Relaxed structures: GaP0.3125Sb0.6875/Si0.09375Ge0.78125Sn0.125 on In0.35Ga0.65As(110)

Each layer is strained to the substrate's lattice, and an alloy is one quasirandom cell.

Bulk Si0.09375Ge0.78125Sn0.125, strained in its (110) plane (25 Ge, 3 Si and 4 Sn atoms), relaxed in r2SCAN+rVV10:
32
Lattice="8.2067 0 0 0 11.606 0 0 0 8.0823" pbc="T T T"
Sn 4.085 5.652 0.943
Ge 4.126 0.003 1.041
Ge 8.188 0.003 0.996
Si 1.945 4.228 1.004
Ge 6.249 4.231 1.035
Ge 0.003 5.725 1.019
Ge 2.037 10.185 0.997
Ge 6.171 10.198 0.997
Ge 2.064 2.797 2.942
Si 4.157 1.483 2.995
Ge 8.154 1.462 3.013
Si 6.145 2.872 3.025
Ge 8.17 7.256 2.994
Ge 1.936 8.721 2.952
Ge 6.256 8.822 3.021
Sn 4.126 7.341 3.074
Ge 4.192 0.107 5.015
Ge 6.17 4.317 5.037
Ge 8.118 5.862 5.041
Ge 8.123 0.103 5.061
Sn 2.048 4.344 5.062
Ge 4.205 5.805 5.137
Sn 2.03 10.22 5.055
Ge 6.186 10.223 5.061
Ge 4.142 7.314 7.044
Ge 8.177 1.442 7.088
Ge 4.128 1.461 7.104
Ge 6.185 2.878 7.079
Ge 8.178 7.24 7.106
Ge 2.045 8.647 7.135
Ge 6.171 8.747 7.081
Ge 2.017 2.8 7.163

A superlattice of the two layers (32 Ga, 50 Ge, 10 P, 22 Sb, 6 Si and 8 Sn atoms), relaxed in r2SCAN:
128
Lattice="8.2067 0 0 0 11.606 0 0 0 33.0151" pbc="T T T"
Ga 4.112 0.033 0.871
Ga 8.195 5.615 0.889
P 2.043 4.312 1.06
P 6.167 4.318 1.101
Ga 4.126 5.692 1.135
Sb 2.052 10.079 1.114
Sb 6.156 10.1 1.065
Ga 8.189 0.124 1.17
Sb 4.11 1.476 3.039
Ga 1.916 2.883 2.987
P 8.181 1.517 3.104
Ga 6.266 2.966 3.132
P 4.141 7.032 3.136
Sb 8.197 7.069 3.063
Ga 6.006 8.481 3.094
Ga 2.223 8.439 3.156
Ga 0.005 0.125 5.041
Ga 4.245 5.701 5.097
Ga 4.096 0.042 5.206
Sb 2.053 4.275 5.204
P 6.151 4.273 5.194
Ga 8.058 5.636 5.209
Sb 2.044 10.091 5.178
Sb 6.162 10.103 5.155
Sb 8.188 1.468 7.345
Ga 6.153 3.093 7.337
Sb 4.135 7.101 7.337
Ga 2.032 8.637 7.337
Ga 6.182 8.689 7.348
Sb 4.125 1.491 7.365
Sb 8.182 7.077 7.359
Ga 2.057 3.005 7.501
P 2.051 4.301 9.485
P 6.161 4.284 9.46
Ga 8.198 5.539 9.47
Ga 4.124 5.609 9.536
Sb 2.041 10.081 9.506
Sb 6.164 10.084 9.516
Ga 4.12 11.602 9.474
Ga 8.182 0.09 9.601
Ga 1.924 2.894 11.402
P 8.182 1.546 11.473
Ga 6.268 2.987 11.51
P 4.138 7.024 11.466
Ga 2.224 8.429 11.535
Ga 5.999 8.472 11.537
Sb 4.116 1.502 11.574
Sb 8.192 7.073 11.571
Ga 0.002 0.065 13.339
Ga 4.243 5.718 13.442
Sb 2.054 4.278 13.629
P 6.159 4.289 13.582
Sb 2.038 10.067 13.564
Sb 6.166 10.074 13.611
Ga 4.095 0.005 13.706
Ga 8.066 5.661 13.738
Sb 8.187 1.387 15.628
Sb 4.126 7.286 15.568
Ga 6.186 3.044 15.669
Sb 4.105 1.475 15.868
Ga 1.993 2.975 15.898
Sb 8.188 7.181 15.883
Ga 2.022 8.816 15.86
Ga 6.184 8.832 15.934
Ge 6.261 4.229 17.832
Sn 4.09 5.652 17.816
Ge 8.178 0.034 17.923
Si 1.926 4.279 17.893
Ge 2.032 10.246 17.852
Ge 6.169 10.237 17.911
Ge 4.127 0.007 18.067
Ge 8.197 5.712 18.067
Ge 2.073 2.853 19.826
Ge 1.931 8.784 19.811
Ge 8.151 1.544 19.901
Si 4.159 1.552 19.931
Si 6.137 2.936 19.879
Ge 8.164 7.332 19.934
Sn 4.13 7.411 19.914
Ge 6.259 8.892 19.938
Ge 4.192 0.166 21.929
Ge 8.125 0.162 21.949
Sn 2.047 4.402 21.944
Ge 6.166 4.378 21.903
Ge 8.117 5.916 21.946
Sn 2.033 10.271 21.931
Ge 4.202 5.869 21.995
Ge 6.184 10.283 21.972
Ge 4.141 7.358 23.933
Ge 4.127 1.528 23.997
Ge 8.179 1.508 23.984
Ge 6.182 2.945 23.965
Ge 8.179 7.29 23.995
Ge 2.045 8.697 24.017
Ge 6.171 8.793 23.974
Ge 2.021 2.87 24.058
Ge 4.127 0.056 25.991
Ge 8.188 0.054 25.976
Si 1.948 4.285 25.993
Ge 6.251 4.287 26.023
Sn 4.087 5.723 25.958
Ge 0.007 5.782 25.98
Ge 2.042 10.239 25.957
Ge 6.168 10.253 25.957
Si 4.159 1.521 27.935
Ge 2.066 2.826 27.918
Ge 8.173 7.325 27.926
Ge 1.933 8.802 27.933
Ge 8.156 1.488 28.022
Si 6.147 2.9 28.008
Ge 6.263 8.894 27.983
Sn 4.127 7.414 28.116
Ge 8.113 5.895 29.919
Ge 4.197 0.183 29.958
Sn 2.041 4.397 30.015
Ge 6.174 4.364 30.01
Ge 6.186 10.284 30.027
Ge 8.123 0.194 30.141
Sn 2.035 10.283 30.061
Ge 4.206 5.826 30.164
Ge 6.167 8.642 31.917
Ge 4.135 1.554 32.018
Ge 8.168 7.172 31.993
Ge 2.046 8.523 32.008
Ge 6.163 2.987 32.115
Ge 8.179 1.549 32.201
Ge 2.05 2.903 32.154
Ge 4.149 7.189 32.182
